Relaxed structures: I4/mcm TiSb2(112) on R-3 ZnPtF6(01-12)

1 cell of TiSb2(112) on 2 of ZnPtF6(01-12), with [11-1] along [01-1-1]; the film is strained by +3.5% and −2.7% in the plane and +0.3% along its normal. The learned potential PET-MAD placed the film on the substrate, for up to three pairs of terminations. DFT then relaxed up to 6 Å on each side of the interface, with the rest of the substrate held and the rest of the film rigid, and the same atoms of each slab alone.

The interface (60 F, 10 Pt, 20 Sb, 10 Ti and 10 Zn atoms), relaxed in r2SCAN+rVV10:
110
Lattice="0 5.3852 0 -9.7692 0 0 0 0 44.8" pbc="T T F"
F -6.603 4.907 6.734
F -1.718 4.907 6.734
F -8.896 0.302 7.906
F -4.011 0.302 7.906
F -8.186 2.999 7.886
F -3.301 2.999 7.886
Pt -7.329 4.661 8.46
Pt -2.444 4.661 8.46
Zn -9.69 1.945 8.645
Zn -4.805 1.945 8.645
F -6.488 0.951 9.014
F -1.604 0.951 9.014
F -5.757 3.636 8.989
F -0.873 3.636 8.989
F -8.093 4.379 10.281
F -3.208 4.379 10.281
F -8.924 1.685 10.432
F -4.04 1.685 10.432
F -6.443 2.418 11.556
F -1.558 2.418 11.556
F -5.683 5.148 11.574
F -0.798 5.148 11.574
Zn -7.335 4.13 12.131
Zn -2.45 4.13 12.131
Pt -9.762 1.435 12.174
Pt -4.877 1.435 12.174
F -8.18 0.464 12.749
F -3.296 0.464 12.749
F -8.972 3.119 12.734
F -4.087 3.119 12.734
F -5.676 1.187 13.926
F -0.791 1.187 13.926
F -6.535 3.893 13.993
F -1.651 3.893 13.993
F -8.124 1.961 15.185
F -3.24 1.961 15.185
F -8.916 4.616 15.17
F -4.031 4.616 15.17
Zn -4.885 0.955 15.761
Zn 0 0.955 15.761
Pt -7.327 3.647 15.761
Pt -2.442 3.647 15.761
F -6.529 5.334 16.338
F -1.645 5.334 16.338
F -5.738 2.679 16.353
F -0.853 2.679 16.353
F -8.118 3.402 17.529
F -3.234 3.402 17.529
F -8.978 0.723 17.597
F -4.093 0.723 17.597
F -6.473 1.446 18.774
F -1.589 1.446 18.774
F -5.682 4.176 18.788
F -0.797 4.176 18.788
Pt -4.894 0.469 19.345
Pt 0 0.483 19.356
Zn -7.334 3.175 19.356
Zn -2.432 3.163 19.395
F -4.083 2.136 19.939
F -8.978 2.155 19.933
F -8.173 4.92 19.929
F -3.32 4.886 19.946
F -5.72 0.154 21.087
F -6.577 2.772 21.131
F -0.731 0.323 21.157
F -1.665 3.023 21.244
F -8.946 3.826 22.192
F -3.188 1.028 22.431
F -3.983 3.716 22.496
Zn -4.836 0.091 22.826
Pt -7.454 2.759 22.866
Zn -0.003 5.376 23.003
Pt -2.388 2.71 23.06
F -5.904 1.641 23.439
F -0.781 1.681 23.61
F -1.554 4.362 23.749
F -8.255 0.026 24.329
F -5.558 4.553 24.408
F -8.344 2.919 24.68
F -3.119 2.381 24.805
Ti -7.093 4.304 25.476
Sb -6.293 1.66 26.265
Sb -0.391 0.581 26.806
Sb -5.14 4.341 27.588
Sb -8.574 2.878 28.147
Sb -1.896 2.866 28.203
Ti -7.676 0.209 28.317
Ti -2.69 0.199 28.349
Sb -5.206 1.707 28.98
Sb -0.285 0.185 30.017
Ti -7.596 1.649 30.743
Ti -2.719 1.642 30.801
Sb -3.653 4.339 30.783
Sb -6.648 4.361 30.79
Sb -0.262 3.107 31.527
Sb -5.142 1.61 32.492
Sb -8.569 0.358 33.207
Ti -7.616 3.052 33.22
Ti -2.653 3.082 33.241
Sb -1.72 0.39 33.27
Sb -5.108 4.522 33.957
Sb -0.274 2.98 35.174
Sb -6.532 1.779 35.587
Ti -7.508 4.484 35.595
Sb -3.611 1.846 35.748
Ti -2.749 4.511 35.719
Sb -0.234 0.343 36.62
Sb -5.043 4.735 37.493
Ti -7.49 0.391 37.87
Sb -7.453 3.126 38.306

The strained slab of I4/mcm TiSb2(112) alone (20 Sb and 10 Ti atoms), relaxed in r2SCAN+rVV10:
30
Lattice="0 5.3852 0 -9.7692 0 0 0 0 25.92" pbc="T T F"
Sb -6.811 1.562 6.637
Ti -6.895 4.311 7.026
Sb -9.315 0.005 7.399
Sb -4.368 4.355 8.314
Ti -1.807 0.253 9.207
Sb -0.983 2.911 9.231
Ti -6.893 0.239 9.336
Sb -7.824 2.955 9.371
Sb -4.327 1.726 9.786
Sb -9.248 0.178 11.006
Ti -1.932 1.632 11.722
Ti -6.753 1.651 11.742
Sb -5.792 4.349 11.733
Sb -2.856 4.324 11.684
Sb -9.237 3.091 12.49
Sb -4.33 1.615 13.451
Sb -7.756 0.363 14.166
Sb -0.907 0.396 14.23
Ti -6.804 3.057 14.179
Ti -1.84 3.087 14.201
Sb -4.296 4.527 14.917
Sb -9.23 2.985 16.133
Sb -5.719 1.784 16.546
Ti -6.696 4.489 16.554
Sb -2.798 1.851 16.708
Ti -1.937 4.516 16.678
Sb -9.19 0.348 17.579
Sb -4.231 4.74 18.453
Ti -6.678 0.396 18.829
Sb -6.641 3.131 19.265

The interface (60 F, 10 Pt, 20 Sb, 10 Ti and 10 Zn atoms), relaxed in r2SCAN+rVV10:
110
Lattice="0 5.3852 0 -9.7692 0 0 0 0 44.8" pbc="T T F"
F -6.603 4.907 6.944
F -1.718 4.907 6.944
F -8.896 0.302 8.117
F -4.011 0.302 8.117
F -8.186 2.999 8.096
F -3.301 2.999 8.096
Pt -7.329 4.661 8.67
Pt -2.444 4.661 8.67
Zn -9.69 1.945 8.855
Zn -4.805 1.945 8.855
F -6.488 0.951 9.224
F -1.604 0.951 9.224
F -5.757 3.636 9.2
F -0.873 3.636 9.2
F -8.093 4.379 10.491
F -3.208 4.379 10.491
F -8.924 1.685 10.642
F -4.04 1.685 10.642
F -6.443 2.418 11.766
F -1.558 2.418 11.766
F -5.683 5.148 11.784
F -0.798 5.148 11.784
Zn -7.335 4.13 12.341
Zn -2.45 4.13 12.341
Pt -9.762 1.435 12.384
Pt -4.877 1.435 12.384
F -8.972 3.119 12.944
F -4.087 3.119 12.944
F -8.18 0.464 12.959
F -3.296 0.464 12.959
F -5.676 1.187 14.136
F -0.791 1.187 14.136
F -6.535 3.893 14.203
F -1.651 3.893 14.203
F -8.124 1.961 15.395
F -3.24 1.961 15.395
F -8.916 4.616 15.38
F -4.031 4.616 15.38
Zn -4.885 0.955 15.972
Zn 0 0.955 15.972
Pt -7.327 3.647 15.972
Pt -2.442 3.647 15.972
F -6.529 5.334 16.548
F -1.645 5.334 16.548
F -5.738 2.679 16.563
F -0.853 2.679 16.563
F -8.118 3.402 17.739
F -3.234 3.402 17.739
F -8.978 0.723 17.807
F -4.093 0.723 17.807
F -6.473 1.446 18.984
F -1.589 1.446 18.984
F -5.682 4.176 18.999
F -0.797 4.176 18.999
Pt -4.904 0.477 19.549
Pt -0.005 0.472 19.554
Zn -2.442 3.167 19.57
Zn -7.283 3.151 19.711
F -4.077 2.137 20.149
F -8.982 2.131 20.167
F -8.243 4.877 20.237
F -3.358 4.861 20.189
F -0.781 0.212 21.32
F -5.764 0.26 21.284
F -1.65 2.972 21.4
F -6.592 2.951 21.479
F -3.178 0.78 22.649
F -3.937 3.494 22.892
Zn -4.871 5.215 22.908
Zn -9.685 5.099 22.981
Pt -2.312 2.447 23.24
F -8.756 3.427 23.218
F -7.995 0.689 23.381
F -0.733 1.377 23.663
Pt -7.147 2.427 23.735
F -1.468 4.124 23.868
F -6.253 4.199 23.918
F -5.503 1.365 24.085
F -2.828 1.762 25.169
F -9.534 2.559 25.671
Sb -5.231 3.815 26.318
Ti -7.859 2.515 26.358
Ti -2.828 2.462 26.945
Sb -8.639 5.229 26.876
Sb -1.806 5.066 27.052
Sb -5.345 1.047 27.574
Sb -0.534 2.502 28.669
Ti -7.806 1.138 29.312
Sb -6.908 3.792 29.261
Sb -3.927 3.759 29.321
Ti -2.967 1.071 29.393
Sb -0.531 5.016 30.086
Sb -5.431 1.123 31.075
Sb -8.829 2.336 31.823
Sb -2.003 2.364 31.813
Ti -7.871 5.035 31.82
Ti -2.955 5.045 31.824
Sb -5.414 3.578 32.574
Sb -0.527 5.063 33.583
Sb -6.879 0.909 34.24
Sb -3.951 0.909 34.248
Ti -7.834 3.609 34.285
Ti -2.996 3.609 34.286
Sb -0.532 2.143 35.099
Sb -5.417 3.748 36.168
Ti -7.865 2.11 36.604
Ti -2.971 2.115 36.607
Sb -8.814 4.744 36.923
Sb -2.024 4.746 36.923
Sb -5.42 1.157 37.556

The strained slab of I4/mcm TiSb2(112) alone (20 Sb and 10 Ti atoms), relaxed in r2SCAN+rVV10:
30
Lattice="0 5.3852 0 -9.7692 0 0 0 0 25.6" pbc="T T F"
Sb -5.312 3.41 7.072
Sb -8.716 5.175 7.702
Sb -1.91 5.176 7.699
Ti -7.785 2.402 8.004
Ti -2.84 2.402 8.004
Sb -5.311 0.796 8.446
Sb -0.428 2.39 9.526
Ti -7.729 0.904 10.339
Ti -2.897 0.905 10.338
Sb -6.771 3.608 10.39
Sb -3.856 3.61 10.391
Sb -0.43 4.828 11.066
Sb -5.313 0.961 12.058
Sb -8.728 2.167 12.808
Sb -1.903 2.195 12.797
Ti -7.77 4.866 12.804
Ti -2.855 4.876 12.808
Sb -5.313 3.409 13.559
Sb -0.427 4.894 14.567
Sb -6.778 0.74 15.225
Sb -3.851 0.74 15.232
Ti -7.733 3.44 15.269
Ti -2.896 3.44 15.271
Sb -0.432 1.974 16.083
Sb -5.316 3.579 17.152
Ti -7.765 1.941 17.588
Ti -2.87 1.946 17.591
Sb -8.713 4.574 17.908
Sb -1.924 4.577 17.907
Sb -5.319 0.988 18.54

The interface (60 F, 10 Pt, 20 Sb, 10 Ti and 10 Zn atoms), relaxed in r2SCAN+rVV10:
110
Lattice="0 5.3852 0 -9.7692 0 0 0 0 44.8" pbc="T T F"
F -6.603 4.907 7.136
F -1.718 4.907 7.136
F -8.896 0.302 8.308
F -4.011 0.302 8.308
F -8.186 2.999 8.288
F -3.301 2.999 8.288
Pt -7.329 4.661 8.862
Pt -2.444 4.661 8.862
Zn -9.69 1.945 9.046
Zn -4.805 1.945 9.046
F -6.488 0.951 9.415
F -1.604 0.951 9.415
F -5.757 3.636 9.391
F -0.873 3.636 9.391
F -8.093 4.379 10.683
F -3.208 4.379 10.683
F -8.924 1.685 10.833
F -4.04 1.685 10.833
F -6.443 2.418 11.958
F -1.558 2.418 11.958
F -5.683 5.148 11.975
F -0.798 5.148 11.975
Zn -7.335 4.13 12.533
Zn -2.45 4.13 12.533
Pt -9.762 1.435 12.575
Pt -4.877 1.435 12.575
F -8.972 3.119 13.136
F -4.087 3.119 13.136
F -8.18 0.464 13.15
F -3.296 0.464 13.15
F -5.676 1.187 14.327
F -0.791 1.187 14.327
F -6.535 3.893 14.395
F -1.651 3.893 14.395
F -8.124 1.961 15.586
F -3.24 1.961 15.586
F -8.916 4.616 15.572
F -4.031 4.616 15.572
Zn -4.885 0.955 16.163
Zn 0 0.955 16.163
Pt -7.327 3.647 16.163
Pt -2.442 3.647 16.163
F -6.529 5.334 16.739
F -1.645 5.334 16.739
F -5.738 2.679 16.754
F -0.853 2.679 16.754
F -8.118 3.402 17.931
F -3.234 3.402 17.931
F -8.978 0.723 17.999
F -4.093 0.723 17.999
F -6.473 1.446 19.175
F -1.589 1.446 19.175
F -5.682 4.176 19.19
F -0.797 4.176 19.19
Pt -4.899 0.477 19.741
Pt -0.003 0.475 19.751
Zn -7.306 3.162 19.835
Zn -2.422 3.163 19.811
F -8.959 2.131 20.349
F -4.086 2.137 20.352
F -8.227 4.882 20.414
F -3.356 4.873 20.405
F -5.733 0.227 21.482
F -0.745 0.238 21.536
F -1.537 2.982 21.531
F -6.651 2.922 21.645
F -2.99 0.763 22.982
F -3.8 3.491 23.002
Zn -4.67 5.205 23.029
Zn -9.643 5.197 23.207
F -7.899 0.835 23.407
Pt -2.198 2.474 23.54
F -8.635 3.564 23.559
Pt -6.97 2.534 23.76
F -5.327 1.471 23.971
F -0.658 1.372 24.091
F -1.351 4.168 24.137
F -6.043 4.256 24.13
F -3.474 2.404 25.959
F -0.034 2.556 26.15
Sb -6.749 2.686 26.349
Sb -1.765 4.663 27.111
Ti -4.15 3.037 27.541
Ti -9.126 3.142 27.714
Sb -5.131 0.333 27.831
Sb -8.113 0.396 27.804
Sb -1.787 1.669 28.653
Sb -6.64 3.086 29.561
Sb -3.251 4.4 30.199
Ti -9.117 1.687 30.283
Ti -4.183 1.709 30.278
Sb -0.277 4.375 30.285
Sb -6.644 0.236 30.999
Sb -1.763 1.732 32.003
Ti -4.23 0.258 32.748
Sb -8.132 2.972 32.741
Ti -9.084 0.268 32.752
Sb -5.188 2.944 32.752
Sb -1.772 4.188 33.525
Sb -6.656 0.309 34.467
Sb -3.228 1.509 35.246
Ti -9.129 4.215 35.213
Ti -4.187 4.212 35.209
Sb -0.32 1.513 35.252
Sb -6.661 2.807 35.92
Ti -8.962 2.778 37.514
Ti -4.358 2.773 37.509
Sb -1.778 3.428 37.582
Sb -8.184 0.026 37.844
Sb -5.134 0.023 37.84

The strained slab of I4/mcm TiSb2(112) alone (20 Sb and 10 Ti atoms), relaxed in r2SCAN+rVV10:
30
Lattice="0 5.3852 0 -9.7692 0 0 0 0 25.6" pbc="T T F"
Sb -4.987 2.553 7.169
Sb -0.103 3.804 7.588
Sb -6.522 0.124 8.472
Sb -3.455 0.125 8.475
Ti -7.401 2.773 8.54
Ti -2.574 2.774 8.541
Sb -0.103 1.224 8.984
Sb -4.988 2.791 10.258
Ti -7.458 1.367 10.979
Ti -2.518 1.367 10.981
Sb -8.411 4.063 10.951
Sb -1.568 4.063 10.952
Sb -4.991 5.3 11.743
Sb -0.097 1.405 12.676
Sb -6.466 2.645 13.414
Sb -3.522 2.617 13.425
Ti -7.418 5.326 13.425
Ti -2.564 5.316 13.421
Sb -0.107 3.861 14.198
Sb -4.99 5.367 15.14
Sb -8.424 1.186 15.925
Sb -1.562 1.182 15.919
Ti -7.464 3.888 15.886
Ti -2.522 3.885 15.882
Sb -4.995 2.479 16.593
Ti -2.693 2.446 18.182
Ti -7.297 2.451 18.187
Sb -0.113 3.1 18.255
Sb -6.518 5.084 18.517
Sb -3.469 5.081 18.514
